Relaxed point defects in LiNbO2 (P63/mmc)

Each is one defect in a periodic cell, named by the atoms that it adds and removes. Nearby atoms may have rearranged, and its site needn't be the most stable one. Unless it was free, the lattice is the bulk crystal's, which may come from another functional.

One interstitial C atom (CLi24Nb24O48, charge +2), loosely relaxed in r2SCAN:
97
Lattice="8.7097 5.0285 0 0 10.0571 0 0 0 10.4361" pbc="T T T"
Li 1.434 2.522 0.047
Li 4.363 2.529 0.043
Li 2.904 5.024 0.038
Li 5.813 5.035 0.034
Li 8.692 5.043 0.049
Li 1.437 7.533 0.046
Li 4.356 7.546 0.045
Li 7.273 7.535 0.038
Li 5.806 10.048 0.049
Li 8.705 10.051 0.039
Li 7.262 12.574 0.044
Li 2.925 10.04 0.078
O 4.34 5.868 1.247
O 1.44 0.842 1.268
O 2.896 3.358 1.258
O 5.798 3.356 1.253
O 1.441 5.871 1.251
O 7.247 5.868 1.258
O 2.887 8.386 1.259
O 5.789 8.389 1.251
O 8.7 8.387 1.257
O 4.342 10.902 1.259
O 7.248 10.901 1.253
O 8.696 13.411 1.263
Nb 2.894 1.681 2.606
Nb 1.445 4.201 2.593
Nb 4.347 4.196 2.599
Nb 7.244 4.191 2.599
Nb 2.892 6.707 2.601
Nb 5.785 6.706 2.58
Nb 8.696 6.712 2.609
Nb 1.44 9.223 2.608
Nb 4.335 9.229 2.599
Nb 7.245 9.229 2.591
Nb 5.796 11.736 2.603
Nb 8.699 11.733 2.602
O 2.911 3.367 3.949
O 1.444 5.868 3.95
O 4.345 5.875 3.947
O 7.22 5.861 3.933
O 5.75 8.406 3.927
O 8.705 8.412 3.914
O 1.433 0.847 3.969
O 5.798 3.354 3.953
O 2.888 8.384 3.954
O 4.344 10.902 3.956
O 7.245 10.895 3.95
O 8.698 13.394 3.953
Li 6.882 7.537 4.997
Li 1.613 2.611 5.103
Li -0.001 9.874 5.103
Li 2.907 5.044 5.179
Li 5.78 4.998 5.173
Li 1.457 7.504 5.192
Li 4.265 7.549 5.197
Li 8.682 10.04 5.173
Li 2.909 10.054 5.213
Li 5.784 10.087 5.199
Li 7.251 12.548 5.182
Li 4.396 12.562 5.191
O 8.189 7.085 6.047
O 1.465 4.16 6.494
O 4.378 4.187 6.511
O 0.018 6.695 6.516
O 2.91 6.678 6.526
O 5.735 6.703 6.522
O 1.544 9.126 6.548
O 4.365 9.217 6.536
O 7.225 9.307 6.543
O 3.033 11.708 6.548
O 5.837 11.75 6.531
O 7.296 14.262 6.49
C 0.412 1.454 6.607
Nb 2.955 3.349 7.831
Nb 1.467 5.827 7.835
Nb 4.352 5.855 7.846
Nb 7.231 5.907 7.814
Nb 0.035 8.349 7.833
Nb 8.664 8.403 7.821
Nb 5.855 13.428 7.834
Nb 2.935 8.333 7.872
Nb 5.794 8.399 7.856
Nb 1.578 10.821 7.931
Nb 4.417 10.899 7.873
Nb 7.268 10.913 7.857
O 1.469 4.14 9.137
O 7.312 14.275 9.138
O 0.018 1.67 9.205
O 4.383 4.188 9.155
O 0.023 6.693 9.16
O 2.91 6.659 9.17
O 5.822 6.702 9.169
O 1.461 9.145 9.205
O 4.371 9.213 9.201
O 7.275 9.217 9.177
O 2.971 11.77 9.201
O 5.849 11.765 9.175

One interstitial C atom (CLi24Nb24O48), loosely relaxed in r2SCAN:
97
Lattice="8.7097 5.0285 0 0 10.0571 0 0 0 10.4361" pbc="T T T"
Li 4.327 2.519 0.039
Li 1.449 2.665 0
Li 5.734 5.023 0.02
Li 0.008 5.057 0.023
Li 2.89 5.059 0.022
Li 4.368 7.523 0.007
Li 7.278 7.554 0.041
Li 5.867 10.051 0.021
Li 7.235 12.55 0.005
O 1.442 10.186 0.552
O 2.919 3.41 1.321
O 5.787 3.372 1.303
O 1.443 5.896 1.298
O 4.349 5.884 1.302
O 7.226 5.882 1.307
O 2.956 8.336 1.32
O 5.803 8.404 1.304
O 8.675 8.442 1.321
O 4.364 10.914 1.303
O 7.248 10.913 1.306
O 8.636 13.365 1.318
C 1.436 1.058 1.458
Nb 7.229 4.206 2.641
Nb 2.912 6.716 2.641
Nb 5.8 6.723 2.644
Nb 1.443 9.224 2.582
Nb 4.362 9.239 2.641
Nb 5.794 11.746 2.643
Nb 8.685 11.748 2.643
Nb 2.922 1.733 2.714
Nb 1.444 4.231 2.658
Nb 4.349 4.221 2.652
Nb 8.668 6.766 2.713
Nb 7.244 9.249 2.653
O 1.439 0.851 4.039
O 2.89 3.435 4.018
O 5.794 3.366 3.985
O 1.443 5.917 3.977
O 4.347 5.893 3.978
O 7.212 5.853 4
O 2.895 8.404 3.951
O 5.796 8.398 3.984
O 8.701 8.468 4.019
O 4.381 10.884 4.005
O 7.249 10.925 3.977
O 8.698 13.434 3.955
Li 2.896 5.028 5.25
Li 5.812 5.023 5.247
Li 1.446 7.543 5.22
Li 4.368 7.537 5.238
Li 0.016 10.062 5.229
Li 2.875 10.065 5.226
Li 5.785 10.052 5.247
Li 8.701 10.057 5.25
Li 7.235 12.568 5.24
Li 1.446 2.524 5.26
Li 4.353 2.518 5.252
Li 7.247 7.551 5.255
O 1.447 9.194 6.446
O 1.449 4.17 6.503
O 4.35 4.168 6.498
O 2.911 6.667 6.468
O 5.807 6.686 6.493
O 8.705 6.693 6.5
O 4.37 9.198 6.479
O 7.255 9.197 6.497
O 2.899 11.721 6.499
O 5.797 11.714 6.495
O 8.694 11.695 6.468
O 7.235 14.225 6.481
Nb 2.899 3.333 7.845
Nb 1.445 5.845 7.827
Nb 4.353 5.842 7.835
Nb 7.252 5.846 7.829
Nb 2.905 8.345 7.78
Nb 5.808 8.359 7.838
Nb 8.703 8.363 7.845
Nb 1.446 10.86 7.829
Nb 4.348 10.875 7.83
Nb 7.249 10.87 7.836
Nb 5.793 13.387 7.839
Nb 8.696 13.371 7.782
O 1.448 9.093 9.009
O 1.448 4.185 9.192
O 4.349 4.174 9.194
O 2.901 6.693 9.165
O 5.804 6.681 9.185
O 8.697 6.684 9.177
O 4.355 9.186 9.165
O 7.256 9.202 9.196
O 2.907 11.713 9.177
O 5.801 11.709 9.184
O 8.704 11.721 9.166
O 7.249 14.215 9.166
Li 8.414 5.026 10.404
Li 1.446 7.617 10.411
Li 3.178 10.049 10.399

One interstitial C atom (CLi24Nb24O48, charge -2), loosely relaxed in r2SCAN:
97
Lattice="8.7097 5.0285 0 0 10.0571 0 0 0 10.4361" pbc="T T T"
Li 1.46 2.517 0.004
Li 7.249 7.547 0.005
Li 0 10.046 0.004
O 7.254 5.865 1.246
O 8.708 8.383 1.243
O 1.453 10.893 1.245
O 2.913 3.359 1.255
O 1.453 5.881 1.253
O 4.339 5.863 1.254
O 0 8.366 1.255
O 2.911 8.373 1.251
O 5.792 8.39 1.255
O 4.367 10.89 1.253
O 7.254 10.908 1.253
O 5.794 13.399 1.253
Nb 0.001 1.676 2.605
Nb 1.45 4.205 2.575
Nb 4.356 4.187 2.602
Nb 0 6.704 2.602
Nb 2.901 6.71 2.602
Nb 5.794 6.703 2.575
Nb 1.464 9.209 2.577
Nb 4.352 9.216 2.602
Nb 7.259 9.231 2.575
Nb 2.917 11.727 2.576
Nb 5.807 11.733 2.602
Nb 7.248 14.235 2.575
O 0 3.458 3.842
O 7.165 5.813 3.84
O 1.54 10.843 3.845
O 2.898 3.351 3.937
O 1.453 5.867 3.942
O 4.351 5.87 3.941
O 2.9 8.38 3.945
O 5.808 8.38 3.938
O 4.355 10.897 3.943
O 7.254 10.894 3.943
O 5.806 13.405 3.943
O 8.709 13.412 3.938
Li 2.911 5.036 5.244
Li 1.455 7.528 5.246
Li 4.338 7.546 5.245
Li 5.796 10.068 5.246
Li 4.367 12.574 5.244
Li 7.255 12.558 5.244
Li 1.575 2.581 5.25
Li 0 4.969 5.258
Li 5.855 5.055 5.255
Li 7.12 7.62 5.252
Li 0.002 9.913 5.252
Li 2.855 10.084 5.258
O 8.695 6.71 5.417
O 1.45 4.194 6.51
O 4.351 4.187 6.49
O 7.25 4.188 6.51
O 0.001 6.708 6.49
O 2.905 6.703 6.472
O 5.802 6.695 6.51
O 1.46 9.215 6.511
O 4.361 9.215 6.491
O 7.262 9.226 6.513
O 2.908 11.726 6.51
O 5.807 11.732 6.471
C 0.002 1.673 6.74
Nb 1.456 5.87 7.845
Nb 4.351 5.869 7.845
Nb 2.908 8.37 7.845
Nb 4.363 10.9 7.845
Nb 7.253 10.903 7.845
Nb 5.804 13.4 7.845
Nb 2.899 3.345 7.866
Nb 0.001 3.373 7.939
Nb 7.236 5.854 7.938
Nb 5.813 8.37 7.869
Nb 1.468 10.883 7.937
Nb 8.707 13.416 7.867
O 1.509 4.231 9.241
O 4.362 4.194 9.198
O 0.001 6.695 9.198
O 2.905 6.701 9.194
O 5.741 6.729 9.245
O 1.462 9.145 9.24
O 4.349 9.222 9.198
O 7.202 9.262 9.243
O 5.808 11.733 9.195
O 2.97 11.759 9.24
O 7.249 14.177 9.243
O -0.001 1.674 9.294
Li 4.363 2.519 10.423
Li 0 5.034 10.414
Li 2.913 5.031 10.422
Li 5.8 5.024 10.415
Li 1.451 7.531 10.422
Li 4.348 7.549 10.423
Li 2.909 10.053 10.414
Li 5.798 10.06 10.422
Li 7.26 12.56 10.422

One interstitial C atom (CLi24Nb24O48, charge -1, atomic moments summing to 0.9 μB), loosely relaxed in r2SCAN:
97
Lattice="8.7097 5.0285 0 0 10.0571 0 0 0 10.4361" pbc="T T T"
Li 1.457 2.516 0.023
Li 0 5.045 0.001
Li 2.912 5.035 0
Li 5.792 5.018 0.001
Li 7.25 7.546 0.018
Li -0.001 10.049 0.021
Li 2.917 10.048 0.002
Li 7.256 12.559 0
O 7.251 5.863 1.245
O 8.708 8.386 1.246
O 1.454 10.893 1.242
O 2.912 3.36 1.255
O 1.451 5.878 1.256
O 4.342 5.864 1.255
O 2.909 8.373 1.253
O 5.792 8.387 1.255
O 4.364 10.891 1.252
O 7.253 10.905 1.255
O 5.795 13.402 1.257
O 8.706 13.396 1.256
Nb 0 1.674 2.595
Nb 1.454 4.201 2.58
Nb 4.354 4.192 2.603
Nb 2.903 6.703 2.604
Nb 5.797 6.701 2.579
Nb 1.458 9.21 2.576
Nb 4.357 9.218 2.603
Nb 7.254 9.227 2.579
Nb 2.916 11.73 2.575
Nb 5.805 11.731 2.604
Nb 8.709 11.732 2.604
Nb 7.249 14.241 2.58
O 1.532 10.848 3.843
O 2.904 3.354 3.94
O 7.182 5.828 3.86
O 1.452 5.865 3.946
O 4.354 5.87 3.946
O 2.898 8.38 3.945
O 5.806 8.379 3.941
O 8.704 8.464 3.858
O 4.351 10.897 3.946
O 7.253 10.892 3.946
O 5.807 13.408 3.945
O 8.707 13.406 3.94
Li 1.609 2.619 5.21
Li 2.918 5.048 5.231
Li 5.842 5.05 5.245
Li 1.456 7.518 5.229
Li 4.334 7.543 5.229
Li 7.135 7.61 5.201
Li 8.707 10.012 5.243
Li 2.866 10.076 5.232
Li 5.795 10.071 5.229
Li 7.247 12.547 5.231
Li 4.378 12.578 5.229
Li 8.694 14.9 5.209
O 0.067 1.642 5.465
O 2.895 1.672 6.521
O 1.453 4.197 6.517
O 4.349 4.186 6.496
O 0 6.71 6.496
O 2.904 6.708 6.479
O 5.805 6.691 6.517
O 1.451 9.228 6.521
O 4.36 9.215 6.493
O 7.27 9.224 6.517
O 5.804 11.729 6.479
O 7.251 14.24 6.516
C 8.634 6.744 6.74
Nb 1.456 5.878 7.846
Nb 4.347 5.866 7.844
Nb 2.905 8.375 7.842
Nb 4.361 10.894 7.843
Nb 7.254 10.897 7.844
Nb 5.798 13.399 7.846
Nb 2.901 3.36 7.864
Nb 5.808 8.38 7.857
Nb 1.482 10.877 7.926
Nb 8.702 13.406 7.862
Nb 0.016 3.393 7.952
Nb 7.229 5.831 7.951
O 1.511 4.234 9.238
O 4.359 4.192 9.192
O -0.001 6.7 9.191
O 2.905 6.71 9.188
O 5.75 6.733 9.23
O 1.462 9.173 9.225
O 4.352 9.219 9.185
O 7.207 9.252 9.231
O 2.949 11.747 9.225
O 5.804 11.728 9.187
O 7.251 14.172 9.238
O 0.002 1.674 9.283
Li 4.359 2.516 10.434
Li 1.451 7.537 10.434
Li 4.35 7.545 10.433
Li 5.801 10.059 10.434

One interstitial C atom (CLi24Nb24O48, charge +1, atomic moments summing to 0.8 μB), loosely relaxed in r2SCAN:
97
Lattice="8.7097 5.0285 0 0 10.0571 0 0 0 10.4361" pbc="T T T"
Li 4.336 2.527 0.004
Li 7.248 12.552 0
O 0.949 10.4 0.952
C 1.796 1.268 1.199
O 0.006 3.373 1.254
O 3.012 3.457 1.307
O 1.48 5.868 1.289
O 4.379 5.886 1.294
O 7.196 5.882 1.283
O 2.924 8.391 1.278
O 5.831 8.388 1.28
O 4.472 10.907 1.312
O 7.294 10.885 1.297
O 8.684 13.302 1.321
O 5.839 13.413 1.304
Nb 1.497 4.206 2.6
Nb 4.398 4.219 2.648
Nb 0.023 6.681 2.641
Nb 2.935 6.718 2.621
Nb 5.813 6.716 2.627
Nb 8.69 6.674 2.579
Nb 1.452 9.171 2.607
Nb 4.402 9.222 2.621
Nb 7.299 9.21 2.614
Nb 5.872 11.73 2.647
Nb 7.267 14.239 2.631
Nb 3.04 11.755 2.688
O 0.056 3.327 3.915
O 1.483 5.856 3.947
O 2.932 8.395 3.948
O 1.467 10.903 3.936
O 2.911 3.403 3.974
O 4.379 5.893 3.966
O 7.282 5.863 3.954
O 0.026 8.378 3.966
O 5.845 8.38 3.954
O 4.435 10.869 3.996
O 7.305 10.871 3.969
O 5.842 13.416 3.983
Li 1.46 2.513 5.229
Li 0.025 5.031 5.235
Li 2.911 5.037 5.235
Li 5.826 5.032 5.239
Li 7.281 7.543 5.225
Li 1.472 7.551 5.238
Li 4.374 7.552 5.232
Li 0.025 10.069 5.228
Li 2.922 10.052 5.236
Li 5.837 10.051 5.237
Li 7.279 12.583 5.243
Li 4.391 12.584 5.256
O 0.01 1.687 6.468
O 2.912 1.683 6.47
O 1.459 4.203 6.471
O 4.363 4.198 6.469
O 7.263 4.195 6.468
O 0.01 6.712 6.469
O 2.914 6.714 6.468
O 5.813 6.715 6.466
O 1.462 9.228 6.467
O 4.369 9.222 6.472
O 7.27 9.227 6.468
O 5.819 11.739 6.474
Nb 1.459 0.844 7.816
Nb 0.003 3.367 7.807
Nb 2.914 3.365 7.809
Nb 5.807 3.357 7.811
Nb 1.461 5.883 7.812
Nb 4.361 5.874 7.813
Nb 7.258 5.878 7.797
Nb 0.008 8.387 7.806
Nb 2.912 8.389 7.807
Nb 5.817 8.391 7.814
Nb 4.367 10.903 7.809
Nb 7.266 10.903 7.816
O 1.462 4.229 9.149
O 7.23 4.183 9.141
O 1.469 9.211 9.13
O 2.924 11.743 9.146
O 4.361 4.2 9.16
O 0.009 6.717 9.16
O 2.915 6.718 9.16
O 5.817 6.71 9.157
O 8.705 6.724 9.151
O 4.376 9.222 9.16
O 7.271 9.229 9.161
O 5.816 11.739 9.16
Li 8.383 5.062 10.222
Li 1.409 2.764 10.304
Li 3.07 10.01 10.346
Li 5.741 5.028 10.431
Li 2.936 5.074 10.425
Li 4.372 7.543 10.419
Li 1.44 7.574 10.413
Li 7.233 7.584 10.41
Li 5.85 10.073 10.425
Li 8.707 10.109 10.42

One interstitial C atom (CLi24Nb24O48), loosely relaxed in HSE06:
97
Lattice="8.7097 5.0285 0 0 10.0571 0 0 0 10.4361" pbc="T T T"
Li 4.328 2.52 0.038
Li 1.45 2.672 0
Li 5.735 5.024 0.02
Li 0.006 5.058 0.023
Li 2.89 5.059 0.023
Li 4.367 7.523 0.006
Li 7.277 7.554 0.04
Li 5.865 10.052 0.021
Li 7.236 12.551 0.005
O 1.443 10.18 0.565
O 2.919 3.409 1.341
O 5.787 3.372 1.32
O 1.444 5.897 1.316
O 4.35 5.883 1.32
O 7.23 5.882 1.323
O 2.958 8.335 1.338
O 5.805 8.404 1.323
O 8.678 8.44 1.34
O 4.363 10.914 1.32
O 7.248 10.912 1.324
O 8.636 13.364 1.336
C 1.437 1.045 1.461
Nb 7.227 4.205 2.642
Nb 2.917 6.717 2.642
Nb 5.8 6.724 2.644
Nb 1.445 9.222 2.582
Nb 4.361 9.239 2.642
Nb 5.795 11.746 2.643
Nb 8.682 11.748 2.644
Nb 2.919 1.729 2.717
Nb 1.444 4.227 2.659
Nb 4.35 4.221 2.653
Nb 8.672 6.765 2.715
Nb 7.247 9.248 2.653
O 2.897 8.403 3.933
O 8.696 13.433 3.936
O 1.439 0.85 4.023
O 2.892 3.438 4.001
O 5.794 3.366 3.969
O 1.444 5.918 3.96
O 4.349 5.893 3.962
O 7.212 5.851 3.982
O 5.797 8.398 3.968
O 8.703 8.47 4.002
O 4.382 10.882 3.987
O 7.248 10.925 3.961
Li 2.896 5.027 5.25
Li 5.814 5.022 5.247
Li 1.445 7.541 5.22
Li 4.368 7.538 5.239
Li 0.017 10.064 5.226
Li 2.874 10.067 5.225
Li 5.784 10.053 5.247
Li 8.702 10.056 5.25
Li 7.234 12.568 5.24
Li 1.446 2.523 5.259
Li 4.351 2.519 5.252
Li 7.248 7.552 5.255
O 1.447 4.169 6.521
O 4.35 4.168 6.516
O 2.91 6.665 6.484
O 5.806 6.686 6.51
O 8.704 6.693 6.515
O 1.446 9.194 6.461
O 4.368 9.199 6.497
O 7.254 9.198 6.515
O 2.898 11.722 6.516
O 5.797 11.715 6.511
O 8.694 11.693 6.485
O 7.235 14.226 6.497
Nb 2.899 3.333 7.844
Nb 1.447 5.848 7.826
Nb 4.351 5.844 7.834
Nb 7.251 5.848 7.828
Nb 2.905 8.344 7.782
Nb 5.807 8.359 7.838
Nb 8.702 8.361 7.845
Nb 1.445 10.862 7.829
Nb 4.348 10.877 7.829
Nb 7.248 10.872 7.836
Nb 5.794 13.387 7.839
Nb 8.696 13.371 7.782
O 1.447 9.1 8.996
O 2.9 6.693 9.148
O 4.352 9.187 9.148
O 8.704 11.721 9.148
O 7.252 14.216 9.149
O 1.447 4.185 9.175
O 4.35 4.175 9.177
O 5.802 6.682 9.168
O 8.696 6.684 9.159
O 7.255 9.203 9.178
O 2.906 11.713 9.158
O 5.801 11.71 9.168
Li 8.418 5.027 10.399
Li 1.445 7.615 10.41
Li 3.177 10.052 10.395

One interstitial C atom (CLi24Nb24O48, charge -1, atomic moments summing to 0.9 μB), loosely relaxed in HSE06:
97
Lattice="8.7097 5.0285 0 0 10.0571 0 0 0 10.4361" pbc="T T T"
Li 1.457 2.516 0.019
Li 7.25 7.546 0.014
Li 0 10.049 0.018
O 5.797 3.346 1.27
O 2.912 3.359 1.269
O 1.451 5.877 1.27
O 4.343 5.863 1.269
O 7.251 5.863 1.257
O 2.91 8.372 1.266
O 5.794 8.386 1.268
O 8.708 8.386 1.257
O 1.456 10.891 1.253
O 4.365 10.891 1.265
O 7.255 10.905 1.268
O 8.707 13.396 1.269
Nb 0 1.674 2.589
Nb 1.452 4.2 2.581
Nb 4.353 4.19 2.603
Nb 7.251 4.185 2.581
Nb 2.902 6.703 2.602
Nb 5.797 6.701 2.579
Nb 1.458 9.211 2.576
Nb 4.356 9.218 2.601
Nb 7.255 9.228 2.579
Nb 2.914 11.729 2.576
Nb 5.805 11.732 2.602
Nb 8.709 11.733 2.602
O 8.703 8.453 3.848
O 1.52 10.854 3.834
O 2.902 3.352 3.925
O 5.807 3.352 3.93
O 7.192 5.834 3.85
O 1.45 5.864 3.931
O 4.354 5.871 3.93
O 2.897 8.382 3.929
O 5.807 8.379 3.926
O 4.35 10.898 3.929
O 7.253 10.892 3.93
O 8.708 13.408 3.925
Li 1.61 2.622 5.214
Li 2.918 5.049 5.234
Li 5.844 5.053 5.247
Li 1.456 7.518 5.232
Li 4.335 7.544 5.232
Li 7.135 7.61 5.202
Li 8.706 10.009 5.246
Li 2.862 10.079 5.234
Li 5.795 10.071 5.232
Li 7.247 12.547 5.235
Li 4.379 12.578 5.232
Li 8.692 14.898 5.213
O 0.072 1.638 5.473
O 2.894 1.672 6.544
O 1.452 4.197 6.538
O 4.349 4.188 6.516
O 2.903 6.708 6.5
O 5.805 6.692 6.539
O 1.45 9.229 6.544
O 4.357 9.216 6.512
O 7.269 9.224 6.539
O 5.803 11.73 6.5
O 8.708 11.737 6.517
O 7.25 14.242 6.537
C 8.632 6.746 6.733
Nb 1.456 5.873 7.848
Nb 4.35 5.867 7.847
Nb 2.904 8.375 7.845
Nb 4.36 10.894 7.845
Nb 7.254 10.895 7.847
Nb 5.801 13.401 7.848
Nb 2.903 3.362 7.863
Nb 7.231 5.835 7.949
Nb 5.806 8.381 7.856
Nb 1.481 10.878 7.928
Nb 8.701 13.405 7.862
Nb 0.013 3.389 7.95
O 1.515 4.233 9.22
O 4.359 4.192 9.174
O 0 6.7 9.172
O 2.905 6.709 9.168
O 5.748 6.735 9.213
O 1.46 9.169 9.207
O 4.352 9.22 9.167
O 7.202 9.253 9.214
O 2.951 11.75 9.208
O 5.804 11.728 9.168
O 7.253 14.169 9.22
O 0.004 1.673 9.267
Li 0 5.044 10.433
Li 2.912 5.035 10.433
Li 5.793 5.019 10.432
Li 1.452 7.536 10.432
Li 4.35 7.545 10.431
Li 2.918 10.047 10.434
Li 5.801 10.059 10.431
Li 4.361 12.574 10.432
Li 7.256 12.559 10.433

One interstitial C atom (CLi24Nb24O48, charge -2), loosely relaxed in HSE06:
97
Lattice="8.7097 5.0285 0 0 10.0571 0 0 0 10.4361" pbc="T T T"
Li 1.46 2.518 0.001
Li 7.249 7.547 0.002
Li 0 10.045 0.001
O 2.914 3.359 1.268
O 1.452 5.88 1.267
O 4.341 5.863 1.267
O 7.254 5.863 1.257
O 2.911 8.373 1.265
O 5.793 8.388 1.268
O 8.709 8.385 1.256
O 1.453 10.893 1.257
O 4.365 10.891 1.266
O 7.254 10.907 1.266
O 5.794 13.4 1.266
O 8.708 13.395 1.268
Nb 0 1.677 2.597
Nb 1.452 4.202 2.574
Nb 4.354 4.189 2.601
Nb 2.903 6.707 2.601
Nb 5.796 6.699 2.574
Nb 1.461 9.211 2.576
Nb 4.354 9.217 2.601
Nb 7.258 9.23 2.574
Nb 2.912 11.728 2.576
Nb 5.806 11.734 2.601
Nb 8.708 11.733 2.601
Nb 7.247 14.238 2.575
O 0 3.448 3.83
O 7.174 5.817 3.829
O 1.531 10.848 3.833
O 2.897 3.351 3.922
O 1.452 5.866 3.926
O 4.353 5.87 3.926
O 2.899 8.381 3.928
O 5.81 8.378 3.922
O 4.352 10.898 3.927
O 7.253 10.893 3.927
O 5.806 13.407 3.927
O 8.707 13.414 3.923
Li 2.911 5.036 5.248
Li 1.454 7.53 5.249
Li 4.338 7.546 5.249
Li 5.796 10.068 5.249
Li 4.366 12.574 5.248
Li 7.254 12.558 5.248
Li 1.573 2.581 5.254
Li 0 4.964 5.26
Li 5.859 5.058 5.26
Li 7.122 7.619 5.256
Li 0.002 9.916 5.256
Li 2.85 10.087 5.261
O 8.697 6.71 5.435
O 1.449 4.194 6.533
O 4.352 4.187 6.509
O 7.252 4.189 6.533
O 0.001 6.707 6.509
O 2.904 6.703 6.492
O 5.804 6.697 6.534
O 1.459 9.217 6.533
O 4.36 9.215 6.51
O 7.263 9.224 6.534
O 2.907 11.726 6.532
O 5.807 11.731 6.492
C 0.002 1.674 6.744
Nb 1.456 5.869 7.845
Nb 4.351 5.866 7.846
Nb 2.905 8.373 7.846
Nb 4.361 10.896 7.846
Nb 7.255 10.898 7.846
Nb 5.805 13.402 7.845
Nb 0.001 3.371 7.945
Nb 2.903 3.35 7.865
Nb 7.24 5.854 7.945
Nb 0 8.38 7.865
Nb 5.809 8.378 7.867
Nb 1.47 10.884 7.943
O 1.512 4.232 9.222
O 4.363 4.192 9.177
O 0.001 6.695 9.178
O 2.905 6.702 9.173
O 5.741 6.733 9.225
O 1.459 9.143 9.221
O 4.349 9.221 9.179
O 7.2 9.261 9.224
O 5.808 11.732 9.174
O 2.971 11.763 9.222
O 7.251 14.173 9.222
O 0.001 1.674 9.279
Li 4.364 2.519 10.418
Li 0 5.034 10.409
Li 2.914 5.032 10.418
Li 5.801 5.025 10.408
Li 1.451 7.531 10.418
Li 4.347 7.549 10.418
Li 2.908 10.053 10.409
Li 5.797 10.059 10.418
Li 7.259 12.559 10.418

One interstitial C atom (CLi24Nb24O48, charge +2), loosely relaxed in HSE06:
97
Lattice="8.7097 5.0285 0 0 10.0571 0 0 0 10.4361" pbc="T T T"
Li 1.433 2.521 0.049
Li 4.362 2.529 0.048
Li 2.904 5.023 0.043
Li 5.813 5.035 0.038
Li 1.438 7.533 0.049
Li 4.357 7.545 0.049
Li 7.274 7.534 0.041
Li 8.704 10.052 0.044
Li 7.262 12.575 0.049
Li 8.691 5.044 0.051
Li 2.927 10.04 0.083
Li 5.806 10.049 0.055
O 1.44 0.842 1.286
O 2.895 3.357 1.277
O 5.798 3.356 1.271
O 1.441 5.872 1.269
O 4.339 5.867 1.266
O 7.247 5.867 1.275
O 2.886 8.387 1.278
O 5.789 8.39 1.268
O 8.7 8.387 1.273
O 4.341 10.903 1.28
O 7.247 10.903 1.272
O 8.697 13.412 1.28
Nb 2.892 1.681 2.608
Nb 1.443 4.201 2.593
Nb 4.347 4.195 2.599
Nb 7.244 4.191 2.599
Nb 2.891 6.709 2.6
Nb 5.785 6.707 2.582
Nb 8.695 6.712 2.608
Nb 1.438 9.223 2.609
Nb 4.334 9.228 2.599
Nb 7.246 9.229 2.591
Nb 5.795 11.737 2.603
Nb 8.699 11.734 2.602
O 2.908 3.367 3.932
O 5.797 3.354 3.934
O 1.443 5.868 3.931
O 4.345 5.875 3.927
O 7.222 5.863 3.915
O 2.888 8.384 3.937
O 5.754 8.405 3.908
O 8.704 8.41 3.899
O 4.344 10.901 3.937
O 7.245 10.895 3.931
O 8.697 13.395 3.936
O 1.432 0.848 3.951
Li 6.878 7.539 4.997
Li 1.614 2.612 5.096
Li 0.002 9.87 5.1
Li 2.908 5.046 5.173
Li 5.781 4.999 5.167
Li 1.458 7.502 5.188
Li 4.263 7.55 5.193
Li 8.681 10.039 5.168
Li 2.908 10.056 5.21
Li 5.784 10.087 5.194
Li 7.251 12.545 5.177
Li 4.397 12.562 5.187
O 8.185 7.087 6.063
O 1.468 4.16 6.506
O 4.381 4.189 6.525
O 0.017 6.691 6.532
O 2.911 6.678 6.543
O 5.736 6.706 6.537
O 5.838 11.749 6.547
O 7.297 14.26 6.503
C 0.402 1.46 6.618
O 1.542 9.123 6.565
O 4.362 9.219 6.552
O 7.221 9.304 6.559
O 3.035 11.71 6.564
Nb 2.961 3.351 7.831
Nb 1.469 5.824 7.834
Nb 4.356 5.858 7.848
Nb 7.234 5.912 7.808
Nb 0.037 8.343 7.833
Nb 8.661 8.4 7.813
Nb 5.857 13.426 7.833
Nb 2.936 8.33 7.874
Nb 5.794 8.396 7.859
Nb 1.579 10.824 7.917
Nb 4.421 10.9 7.875
Nb 7.267 10.912 7.859
O 1.47 4.138 9.12
O 4.385 4.189 9.139
O 0.023 6.69 9.144
O 7.315 14.275 9.119
O 0.014 1.672 9.193
O 2.974 1.716 9.185
O 2.91 6.655 9.157
O 5.823 6.701 9.153
O 1.459 9.141 9.188
O 4.37 9.214 9.189
O 7.274 9.218 9.162
O 5.851 11.767 9.163
